Relaxed surfaces of AuTa3 (P4/nmm)

Miller indices refer to the conventional cell with roughly a = 3.3 Å, c = 12.7 Å. A slab's termination, or an adsorbate's site, needn't be the most stable one. Unless it was free, the lattice is the bulk crystal's, which may come from another functional.

A (110) slab (8 Au and 24 Ta atoms), relaxed in r2SCAN:
32
Lattice="4.7284 0 0 0 12.7091 0 0 0 21.9926" pbc="T T F"
Au 2.364 0.867 7.326
Au 0 11.842 7.326
Ta 0 2.403 7.524
Ta 2.364 10.306 7.524
Ta 2.364 3.956 7.571
Ta 0 5.446 7.592
Ta 2.364 7.263 7.592
Ta 0 8.753 7.571
Au 0 0.776 9.785
Ta 2.364 2.26 9.76
Ta 2.364 5.509 9.842
Ta 0 7.2 9.842
Ta 0 10.449 9.76
Au 2.364 11.933 9.785
Ta 0 3.86 9.852
Ta 2.364 8.849 9.852
Ta 2.364 3.86 12.141
Ta 0 8.849 12.141
Au 2.364 0.776 12.207
Ta 0 2.26 12.233
Ta 0 5.509 12.15
Ta 2.364 7.2 12.15
Ta 2.364 10.449 12.233
Au 0 11.933 12.207
Ta 0 3.956 14.422
Ta 2.364 5.446 14.4
Ta 0 7.263 14.4
Ta 2.364 8.753 14.422
Ta 2.364 2.403 14.468
Ta 0 10.306 14.468
Au 0 0.867 14.666
Au 2.364 11.842 14.666

A (110) slab with H added as an adsorbate (16 Au, 1 H and 48 Ta atoms), relaxed in r2SCAN with the first 32 atoms held:
65
Lattice="9.4568 0 0 0 12.7091 0 0 0 21.9926" pbc="T T F"
Au 2.364 0.867 6.076
Au 7.093 0.867 6.076
Au 0 11.842 6.076
Au 4.728 11.842 6.076
Ta 0 2.403 6.274
Ta 4.728 2.403 6.274
Ta 2.364 3.956 6.321
Ta 7.093 3.956 6.321
Ta 0 5.446 6.342
Ta 4.728 5.446 6.342
Ta 2.364 7.263 6.342
Ta 7.093 7.263 6.342
Ta 0 8.753 6.321
Ta 4.728 8.753 6.321
Ta 2.364 10.306 6.274
Ta 7.093 10.306 6.274
Au 0 0.776 8.535
Au 4.728 0.776 8.535
Ta 2.364 2.26 8.51
Ta 7.093 2.26 8.51
Ta 0 10.449 8.51
Ta 4.728 10.449 8.51
Au 2.364 11.933 8.535
Au 7.093 11.933 8.535
Ta 0 3.86 8.602
Ta 4.728 3.86 8.602
Ta 2.364 5.509 8.592
Ta 7.093 5.509 8.592
Ta 0 7.2 8.592
Ta 4.728 7.2 8.592
Ta 2.364 8.849 8.602
Ta 7.093 8.849 8.602
Au 2.361 0.769 10.946
Ta 2.368 3.862 10.906
Ta 7.089 3.861 10.896
Ta 4.726 5.513 10.904
Ta 9.455 5.502 10.903
Ta 2.366 7.204 10.892
Ta 7.092 7.201 10.903
Ta 0 8.846 10.892
Ta 4.727 8.852 10.891
Au 7.092 0.774 10.957
Ta -0.001 2.253 10.985
Ta 4.728 2.253 10.987
Ta 2.362 10.456 10.985
Ta 7.092 10.453 10.985
Au 4.729 11.935 10.957
Au 9.451 11.932 10.957
Ta 4.725 7.271 13.143
Ta 9.45 7.26 13.143
Ta 2.392 2.368 13.224
Ta 7.097 2.407 13.222
Ta 4.751 3.944 13.167
Ta 9.447 3.937 13.162
Ta 7.088 5.45 13.156
Ta 2.384 5.476 13.154
Ta 2.369 8.743 13.169
Ta 7.097 8.75 13.163
Ta 0.008 10.295 13.218
Ta 4.723 10.311 13.22
Au 4.735 0.856 13.413
Au 9.456 0.865 13.407
Au 7.094 11.832 13.407
Au 2.364 11.853 13.403
H 1.687 3.872 14.264

A (110) slab with H added as an adsorbate (16 Au, 1 H and 48 Ta atoms), relaxed in r2SCAN with the first 32 atoms held:
65
Lattice="9.4568 0 0 0 12.7091 0 0 0 21.9926" pbc="T T F"
Au 2.364 0.867 6.076
Au 7.093 0.867 6.076
Au 0 11.842 6.076
Au 4.728 11.842 6.076
Ta 0 2.403 6.274
Ta 4.728 2.403 6.274
Ta 2.364 3.956 6.321
Ta 7.093 3.956 6.321
Ta 0 5.446 6.342
Ta 4.728 5.446 6.342
Ta 2.364 7.263 6.342
Ta 7.093 7.263 6.342
Ta 0 8.753 6.321
Ta 4.728 8.753 6.321
Ta 2.364 10.306 6.274
Ta 7.093 10.306 6.274
Au 0 0.776 8.535
Au 4.728 0.776 8.535
Ta 2.364 2.26 8.51
Ta 7.093 2.26 8.51
Ta 0 10.449 8.51
Ta 4.728 10.449 8.51
Au 2.364 11.933 8.535
Au 7.093 11.933 8.535
Ta 0 3.86 8.602
Ta 4.728 3.86 8.602
Ta 2.364 5.509 8.592
Ta 7.093 5.509 8.592
Ta 0 7.2 8.592
Ta 4.728 7.2 8.592
Ta 2.364 8.849 8.602
Ta 7.093 8.849 8.602
Au 2.364 0.761 10.927
Ta 2.364 3.866 10.905
Ta 7.093 3.861 10.897
Ta 0.001 5.505 10.91
Ta 4.727 5.505 10.91
Ta 2.364 7.211 10.881
Ta 7.093 7.2 10.904
Ta 0 8.851 10.89
Ta 4.728 8.851 10.89
Au 7.093 0.778 10.959
Ta 0.002 2.257 10.992
Ta 4.727 2.257 10.992
Ta 2.364 10.455 10.98
Ta 7.093 10.452 10.986
Au 4.734 11.934 10.955
Au 9.451 11.934 10.955
Ta 2.364 5.495 13.144
Ta 0.003 7.271 13.143
Ta 4.725 7.271 13.143
Ta 2.364 2.355 13.197
Ta 7.093 2.41 13.224
Ta 4.736 3.94 13.181
Ta 9.449 3.94 13.181
Ta 7.093 5.448 13.153
Ta 2.364 8.745 13.169
Ta 7.093 8.747 13.165
Ta 0.005 10.306 13.218
Ta 4.724 10.306 13.218
Au 4.736 0.858 13.41
Au 9.449 0.858 13.41
Au 7.093 11.832 13.412
Au 2.364 11.854 13.395
H 2.364 3.911 14.343
